Relaxed structures: I41/amd Mg2NF(101) on I-42d AgInS2(110)

4 cells of Mg2NF(101) on 2 of AgInS2(110), with [010] along [1-10]; the film is strained by +3.8% and +0.0% in the plane and −0.6% along its normal. The learned potential PET-MAD placed the film on the substrate, for up to three pairs of terminations. DFT then relaxed up to 6 Å on each side of the interface, with the rest of the substrate held and the rest of the film rigid, and the same atoms of each slab alone.

The interface (22 Ag, 40 F, 22 In, 80 Mg, 40 N and 44 S atoms), relaxed in r2SCAN+rVV10:
248
Lattice="4.9448 6.6801 0 -9.0245 6.6801 0 0 0 53.76" pbc="T T F"
S -6.695 7.445 6.525
S 0.29 7.445 6.525
S -2.084 4.124 7.039
S -4.124 10.804 7.039
In -8.59 6.461 7.537
In -1.606 6.461 7.537
Ag -6.331 9.622 7.575
Ag 0.654 9.622 7.575
Ag -5.825 6.828 8.801
Ag 1.16 6.828 8.801
In -1.015 3.222 9.057
S -3.261 7.445 9.052
S 3.724 7.445 9.052
In -3.055 9.902 9.057
S 1.252 4.226 9.167
S -0.788 10.906 9.167
In -4.512 3.355 11.136
In 2.472 3.355 11.136
S -2.163 4.103 11.088
S -6.621 7.553 11.149
S 0.363 7.553 11.149
S -4.202 10.783 11.088
Ag -2.015 6.637 11.155
Ag -4.055 13.317 11.155
Ag -1.02 3.34 13.212
S -5.615 4.209 13.169
S 1.37 4.209 13.169
In -5.532 6.68 13.212
In 1.452 6.68 13.212
Ag -3.06 10.02 13.212
S -3.193 7.481 13.254
S 3.791 7.481 13.254
S -6.686 7.481 15.247
S 0.299 7.481 15.247
In 0 0 15.29
Ag -4.512 3.34 15.29
Ag 2.472 3.34 15.29
S -2.123 4.209 15.332
In -2.04 6.68 15.29
S -4.163 10.889 15.332
S -1.103 0.869 17.325
S -3.143 7.549 17.325
In -1.02 3.34 17.367
S 1.319 4.141 17.41
Ag -5.532 6.68 17.367
Ag 1.452 6.68 17.367
In -3.06 10.02 17.367
S -0.721 10.821 17.41
Ag 0 0 19.445
In -4.512 3.34 19.445
In 2.472 3.34 19.445
S -2.173 4.141 19.403
Ag -2.04 6.68 19.445
S -4.213 10.821 19.403
S -6.635 7.549 19.488
S 0.35 7.549 19.488
Ag -1.02 3.34 21.523
S -5.615 4.209 21.48
S 1.37 4.209 21.48
In -5.532 6.68 21.523
In 1.452 6.68 21.523
Ag -3.06 10.02 21.523
S -3.193 7.481 21.565
S 3.791 7.481 21.565
S 0.285 7.586 23.492
S -4.334 10.864 23.527
Ag -4.494 3.466 23.645
S -2.105 4.267 23.621
In 4.917 6.645 23.599
In -2.026 6.737 23.623
S -6.707 7.403 23.577
Ag 2.283 3.24 23.695
In -3.163 9.98 25.482
In -1.001 3.399 25.636
Ag 1.562 6.85 25.559
S -3.295 7.518 25.595
S -1.024 0.926 25.666
Ag -5.628 6.414 25.697
S 1.306 4.296 25.762
S -0.809 10.626 25.799
S -3.913 11.46 27.349
S -0.297 6.845 27.377
S -2.687 3.575 27.495
S -6.254 8.147 27.484
In 2.838 3.884 27.742
In -0.043 9.216 27.732
Ag 0.357 0.741 27.827
Ag -2.781 6.141 27.763
Mg 0.848 5.776 29.25
Mg -2.423 10.748 29.243
Mg -1.527 2.379 29.306
Mg -4.864 7.351 29.291
F -0.288 4.055 29.372
F -6.112 5.668 29.366
F 2.166 7.39 29.371
F -3.566 9.024 29.383
N 2.51 4.479 29.834
N -0.696 9.54 29.814
N 0.02 1.163 30.104
Mg 3.969 6.023 30.129
N -3.245 6.213 30.085
Mg -1.767 7.68 30.078
Mg 1.502 2.604 30.163
Mg -4.197 4.389 30.165
Mg -1.6 4.993 30.754
Mg -7.354 6.634 30.77
Mg 0.907 8.312 30.782
Mg -4.853 9.953 30.766
N -2.558 3.11 31.002
N -0.075 6.457 30.994
N -5.838 8.114 31.011
N -3.372 11.432 30.983
Mg -0.951 1.897 31.839
Mg 1.497 5.241 31.832
Mg -4.203 6.94 31.828
Mg -1.753 10.271 31.835
F 3.09 6.568 31.95
F -2.545 8.371 31.943
F 0.69 3.336 31.963
F -5.126 4.935 31.96
F 0.365 8.699 32.826
F -5.38 10.363 32.829
F -2.008 5.288 32.903
F -7.756 6.935 32.907
Mg -2.939 3.399 33.028
Mg -0.483 6.734 33.024
Mg -6.223 8.392 33.03
Mg -3.756 11.737 33.026
N -1.31 2.166 33.872
N 1.155 5.521 33.879
N -4.572 7.19 33.871
N -2.121 10.531 33.878
Mg 0.236 3.621 34.024
Mg -5.515 5.289 34.02
Mg 2.711 6.943 34.029
Mg -3.025 8.628 34.029
Mg 0.328 0.965 34.663
Mg 2.801 4.305 34.663
Mg -2.948 5.975 34.663
Mg -0.476 9.315 34.663
N -3.883 4.081 34.806
N -1.41 7.421 34.806
N -7.159 9.091 34.806
N -4.686 12.431 34.806
Mg -2.267 2.885 35.627
Mg 0.206 6.225 35.627
Mg -5.543 7.895 35.627
Mg -3.07 11.236 35.627
F -0.727 4.33 35.768
F -6.475 6 35.768
F 1.745 7.67 35.768
F -4.003 9.34 35.768
F -0.038 1.235 36.728
F 2.435 4.575 36.728
F -3.314 6.245 36.728
F -0.842 9.585 36.728
Mg 1.502 2.681 36.866
Mg -4.247 4.351 36.866
Mg 3.974 6.021 36.866
Mg -1.774 7.691 36.866
N -2.631 3.155 37.688
N -0.159 6.495 37.688
N -5.907 8.165 37.688
N -3.435 11.505 37.688
Mg -1.093 4.601 37.831
Mg -6.841 6.271 37.831
Mg 1.38 7.941 37.831
Mg -4.369 9.611 37.831
Mg -1.004 1.951 38.476
Mg 1.468 5.292 38.476
Mg -4.28 6.962 38.476
Mg -1.808 10.302 38.476
N 0.533 3.397 38.619
N -5.215 5.068 38.619
N 3.006 6.738 38.619
N -2.743 8.408 38.619
Mg -3.599 3.872 39.441
Mg -1.127 7.212 39.441
Mg -6.875 8.882 39.441
Mg -4.403 12.222 39.441
F -2.059 5.316 39.582
F -7.808 6.986 39.582
F 0.413 8.656 39.582
F -5.335 10.326 39.582
F -1.37 2.221 40.541
F 1.102 5.561 40.541
F -4.646 7.231 40.541
F -2.174 10.571 40.541
Mg 0.169 3.667 40.68
Mg -5.579 5.337 40.68
Mg 2.642 7.007 40.68
Mg -3.107 8.677 40.68
N 1.785 2.471 41.502
N -3.963 4.141 41.502
N 4.257 5.811 41.502
N -1.491 7.481 41.502
Mg -2.425 5.587 41.645
Mg -8.174 7.257 41.645
Mg 0.047 8.927 41.645
Mg -5.701 10.597 41.645
Mg -2.326 2.929 42.267
Mg 0.146 6.269 42.267
Mg -5.602 7.939 42.267
Mg -3.13 11.279 42.267
N -0.787 4.374 42.416
N -6.535 6.044 42.416
N 1.686 7.714 42.416
N -4.063 9.384 42.416
Mg 0.834 3.174 43.282
Mg -4.915 4.844 43.282
Mg 3.306 6.514 43.282
Mg -2.442 8.184 43.282
F -0.121 1.297 43.407
F 2.351 4.637 43.407
F -3.397 6.307 43.407
F -0.925 9.647 43.407
F -2.708 3.211 44.296
F -0.236 6.551 44.296
F -5.984 8.221 44.296
F -3.512 11.561 44.296
Mg -1.171 4.658 44.433
Mg -6.919 6.328 44.433
Mg 1.302 7.998 44.433
Mg -4.447 9.668 44.433
N 0.454 3.453 45.379
N -5.294 5.124 45.379
N 2.927 6.794 45.379
N -2.822 8.464 45.379
Mg -0.466 1.551 45.61
Mg 2.006 4.891 45.61
Mg -3.742 6.561 45.61
Mg -1.27 9.901 45.61
Mg -3.604 3.875 46.086
Mg -1.132 7.215 46.086
Mg -6.881 8.885 46.086
Mg -4.408 12.225 46.086
N -2.117 5.358 46.182
N -7.866 7.028 46.182
N 0.355 8.698 46.182
N -5.393 10.368 46.182
Mg -0.625 4.254 46.965
Mg -6.374 5.924 46.965
Mg 1.847 7.594 46.965
Mg -3.901 9.264 46.965
F -1.647 2.425 47.255
F 0.826 5.765 47.255
F -4.923 7.435 47.255
F -2.45 10.775 47.255

The strained slab of I41/amd Mg2NF(101) alone (40 F, 80 Mg and 40 N atoms), relaxed in r2SCAN+rVV10:
160
Lattice="4.9448 6.6801 0 -9.0245 6.6801 0 0 0 32" pbc="T T F"
F -0.492 4.157 6.869
F -6.242 5.828 6.868
F 1.978 7.499 6.867
F -3.769 9.168 6.867
Mg -1.486 2.308 7.19
Mg 0.987 5.649 7.19
Mg -4.762 7.319 7.19
Mg -2.29 10.658 7.19
N 0.014 1.197 7.959
N 2.487 4.538 7.959
N -3.262 6.208 7.959
N -0.79 9.548 7.959
Mg 1.511 2.675 8.072
Mg -4.237 4.345 8.072
Mg 3.985 6.014 8.073
Mg -1.764 7.684 8.073
Mg -1.633 5.002 8.54
Mg -7.381 6.673 8.539
Mg 0.839 8.343 8.539
Mg -4.91 10.012 8.541
N -2.557 3.101 8.78
N -0.084 6.441 8.78
N -5.833 8.111 8.78
N -3.36 11.451 8.78
Mg -0.926 1.893 9.718
Mg 1.546 5.234 9.718
Mg -4.202 6.904 9.718
Mg -1.73 10.244 9.718
F 0.612 3.34 9.847
F -5.136 5.01 9.847
F 3.086 6.68 9.848
F -2.664 8.35 9.847
F -1.987 5.265 10.738
F -7.736 6.935 10.738
F 0.485 8.605 10.738
F -5.264 10.275 10.738
Mg -2.933 3.38 10.872
Mg -0.461 6.72 10.872
Mg -6.21 8.39 10.872
Mg -3.737 11.73 10.872
N -1.314 2.181 11.734
N 1.159 5.521 11.734
N -4.59 7.191 11.734
N -2.117 10.531 11.734
Mg 0.228 3.625 11.887
Mg -5.52 5.295 11.887
Mg 2.701 6.965 11.887
Mg -3.048 8.635 11.887
Mg 0.327 0.967 12.511
Mg 2.799 4.308 12.511
Mg -2.949 5.978 12.511
Mg -0.477 9.318 12.511
N -3.884 4.084 12.654
N -1.412 7.424 12.654
N -7.16 9.094 12.654
N -4.688 12.434 12.654
Mg -2.268 2.887 13.476
Mg 0.204 6.228 13.476
Mg -5.544 7.898 13.476
Mg -3.072 11.238 13.476
F -0.728 4.332 13.616
F -6.477 6.002 13.616
F 1.744 7.672 13.616
F -4.004 9.342 13.616
F -0.039 1.237 14.576
F 2.433 4.577 14.576
F -3.315 6.247 14.576
F -0.843 9.587 14.576
Mg 1.5 2.683 14.715
Mg -4.248 4.353 14.715
Mg 3.973 6.023 14.715
Mg -1.776 7.693 14.715
N -2.633 3.157 15.536
N -0.16 6.497 15.536
N -5.909 8.167 15.536
N -3.436 11.507 15.536
Mg -1.094 4.603 15.68
Mg -6.843 6.273 15.68
Mg 1.378 7.943 15.68
Mg -4.37 9.613 15.68
Mg -1.006 1.954 16.325
Mg 1.467 5.294 16.325
Mg -4.282 6.964 16.325
Mg -1.809 10.304 16.325
N 0.532 3.4 16.468
N -5.216 5.07 16.468
N 3.004 6.74 16.468
N -2.744 8.41 16.468
Mg -3.6 3.874 17.29
Mg -1.128 7.214 17.29
Mg -6.877 8.884 17.29
Mg -4.404 12.224 17.29
F -2.061 5.318 17.43
F -7.809 6.989 17.43
F 0.412 8.659 17.43
F -5.337 10.329 17.43
F -1.371 2.223 18.39
F 1.101 5.563 18.39
F -4.648 7.233 18.39
F -2.175 10.573 18.39
Mg 0.168 3.669 18.529
Mg -5.58 5.34 18.529
Mg 2.64 7.009 18.529
Mg -3.108 8.68 18.529
N 1.784 2.473 19.35
N -3.965 4.143 19.35
N 4.256 5.813 19.35
N -1.493 7.483 19.35
Mg -2.426 5.589 19.494
Mg -8.175 7.26 19.494
Mg 0.046 8.93 19.494
Mg -5.702 10.6 19.494
Mg -2.327 2.931 20.116
Mg 0.145 6.271 20.116
Mg -5.603 7.941 20.116
Mg -3.131 11.281 20.116
N -0.788 4.376 20.264
N -6.536 6.046 20.264
N 1.684 7.716 20.264
N -4.064 9.386 20.264
Mg 0.832 3.176 21.13
Mg -4.916 4.846 21.13
Mg 3.305 6.516 21.13
Mg -2.444 8.186 21.13
F -0.123 1.299 21.256
F 2.35 4.639 21.256
F -3.399 6.309 21.256
F -0.926 9.649 21.256
F -2.709 3.213 22.145
F -0.237 6.553 22.145
F -5.986 8.223 22.145
F -3.513 11.563 22.145
Mg -1.172 4.66 22.282
Mg -6.92 6.33 22.282
Mg 1.3 8 22.282
Mg -4.448 9.671 22.282
N 0.453 3.456 23.227
N -5.295 5.126 23.227
N 2.925 6.796 23.227
N -2.823 8.466 23.227
Mg -0.468 1.553 23.459
Mg 2.005 4.893 23.459
Mg -3.744 6.563 23.459
Mg -1.271 9.903 23.459
Mg -3.606 3.877 23.934
Mg -1.133 7.217 23.934
Mg -6.882 8.887 23.934
Mg -4.41 12.227 23.934
N -2.119 5.36 24.03
N -7.867 7.03 24.03
N 0.354 8.7 24.03
N -5.395 10.37 24.03
Mg -0.627 4.256 24.813
Mg -6.375 5.926 24.813
Mg 1.846 7.596 24.813
Mg -3.903 9.266 24.813
F -1.648 2.427 25.103
F 0.824 5.767 25.103
F -4.924 7.437 25.103
F -2.452 10.777 25.103
